Relaxed surfaces of Zr2CoGe2 (C2/m)

Miller indices refer to the conventional cell with roughly a = 10.1 Å, b = 4.0 Å, c = 9.6 Å, beta = 118.4°. A slab's termination, or an adsorbate's site, needn't be the most stable one. Unless it was free, the lattice is the bulk crystal's, which may come from another functional.

A (001) slab (4 Co, 8 Ge and 8 Zr atoms), relaxed in RPBE with the first 10 atoms held:
20
Lattice="4.0166 0 0 0 10.0996 0 0 0 21.8235" pbc="T T F"
Zr 2.008 4.168 9.438
Zr 0 9.218 9.438
Ge 0 1.987 9.625
Ge 2.008 7.036 9.625
Zr 2.008 1.274 11.368
Zr 0 6.324 11.368
Co 0 3.312 11.69
Co 2.008 8.362 11.69
Ge 2.008 4.372 12.224
Ge 0 9.422 12.224
Ge 0 3.413 7.43
Ge 2.008 8.463 7.43
Zr 2.008 1.331 7.817
Zr 0 6.38 7.817
Co 2.008 2.521 13.623
Co 0 7.571 13.623
Ge 0 1.453 14.095
Ge 2.008 6.503 14.095
Zr 0 4.457 14.163
Zr 2.008 9.506 14.163

A (001) slab (4 Co, 8 Ge and 8 Zr atoms), relaxed in RPBE with the first 8 atoms held:
20
Lattice="4.0166 0 0 0 10.0996 0 0 0 21.8235" pbc="T T F"
Ge 0 3.412 6.181
Ge 2.008 8.462 6.181
Zr 2.008 1.33 6.567
Zr 0 6.38 6.567
Zr 2.008 4.168 8.188
Zr 0 9.218 8.188
Ge 0 1.987 8.375
Ge 2.008 7.036 8.375
Zr 2.008 1.259 10.137
Zr 0 6.309 10.137
Co 0 3.204 10.568
Co 2.008 8.254 10.568
Ge 2.008 4.38 10.931
Ge 0 9.43 10.931
Co 2.008 2.549 12.39
Co 0 7.599 12.39
Ge 0 1.452 12.807
Ge 2.008 6.502 12.807
Zr 0 4.435 12.926
Zr 2.008 9.485 12.926

A (001) slab (4 Co, 8 Ge and 8 Zr atoms), relaxed in RPBE with the first 12 atoms held:
20
Lattice="4.0166 0 0 0 10.0996 0 0 0 21.8235" pbc="T T F"
Zr 0 4.456 6.41
Zr 2.008 9.506 6.41
Ge 0 1.453 6.473
Ge 2.008 6.503 6.473
Co 2.008 2.523 6.947
Co 0 7.573 6.947
Ge 2.008 4.372 8.349
Ge 0 9.422 8.349
Co 0 3.312 8.883
Co 2.008 8.362 8.883
Zr 2.008 1.274 9.206
Zr 0 6.324 9.206
Ge 0 2.035 10.964
Ge 2.008 7.085 10.964
Zr 2.008 4.194 11.15
Zr 0 9.244 11.15
Zr 2.008 1.359 12.769
Zr 0 6.409 12.769
Ge 0 3.448 13.162
Ge 2.008 8.498 13.162

A (001) slab with CO added as an adsorbate (1 C, 8 Co, 16 Ge, 1 O and 16 Zr atoms), relaxed in RPBE with the first 16 atoms held:
42
Lattice="8.0331 0 0 0 10.0996 0 0 0 21.8235" pbc="T T F"
Ge 0 3.412 6.181
Ge 4.017 3.412 6.181
Ge 2.008 8.462 6.181
Ge 6.025 8.462 6.181
Zr 2.008 1.33 6.567
Zr 6.025 1.33 6.567
Zr 0 6.38 6.567
Zr 4.017 6.38 6.567
Zr 2.008 4.168 8.188
Zr 6.025 4.168 8.188
Zr 0 9.218 8.188
Zr 4.017 9.218 8.188
Ge 0 1.987 8.375
Ge 4.017 1.987 8.375
Ge 2.008 7.036 8.375
Ge 6.025 7.036 8.375
Zr 2.007 1.278 10.144
Zr 6.026 1.278 10.144
Zr 4.017 6.301 10.121
Zr 0 6.348 10.181
Co 4.017 3.239 10.533
Co 0 3.195 10.577
Co 1.993 8.264 10.604
Co 6.041 8.264 10.604
Ge 2.002 4.406 10.905
Ge 6.031 4.406 10.905
Ge 0 9.434 10.943
Ge 4.017 9.476 10.91
Co 2.033 2.598 12.388
Co 6.001 2.597 12.388
Co 4.017 7.664 12.375
Ge 0 1.512 12.633
Ge 2.011 6.509 12.649
Ge 6.023 6.509 12.649
Co 0.001 7.778 12.706
Ge 4.016 1.539 12.93
Zr 0 4.445 12.92
Zr 4.017 4.477 12.895
Zr 2.098 9.58 12.946
Zr 5.935 9.581 12.946
C 0.003 8.331 14.341
O 0.008 8.652 15.489

A (001) slab (8 Co, 16 Ge and 16 Zr atoms), relaxed in RPBE with the first 16 atoms held:
40
Lattice="8.0331 0 0 0 10.0996 0 0 0 21.8235" pbc="T T F"
Ge 0 3.412 6.181
Ge 4.017 3.412 6.181
Ge 2.008 8.462 6.181
Ge 6.025 8.462 6.181
Zr 2.008 1.33 6.567
Zr 6.025 1.33 6.567
Zr 0 6.38 6.567
Zr 4.017 6.38 6.567
Zr 2.008 4.168 8.188
Zr 6.025 4.168 8.188
Zr 0 9.218 8.188
Zr 4.017 9.218 8.188
Ge 0 1.987 8.375
Ge 4.017 1.987 8.375
Ge 2.008 7.036 8.375
Ge 6.025 7.036 8.375
Zr 2.008 1.25 10.132
Zr 6.025 1.252 10.133
Zr 0 6.301 10.132
Zr 4.017 6.301 10.132
Co 0 3.205 10.565
Co 4.016 3.204 10.565
Co 2.008 8.254 10.564
Co 6.025 8.254 10.565
Ge 2.008 4.375 10.933
Ge 6.025 4.375 10.933
Ge 0 9.424 10.933
Ge 4.017 9.424 10.933
Co 2.008 2.534 12.379
Co 6.025 2.539 12.384
Co 4.018 7.584 12.381
Co 8.031 7.584 12.38
Ge -0.001 1.443 12.813
Ge 4.017 1.443 12.812
Ge 2.008 6.495 12.816
Ge 6.025 6.492 12.816
Zr 0 4.43 12.926
Zr 4.017 4.429 12.926
Zr 2.008 9.481 12.925
Zr 6.025 9.482 12.926
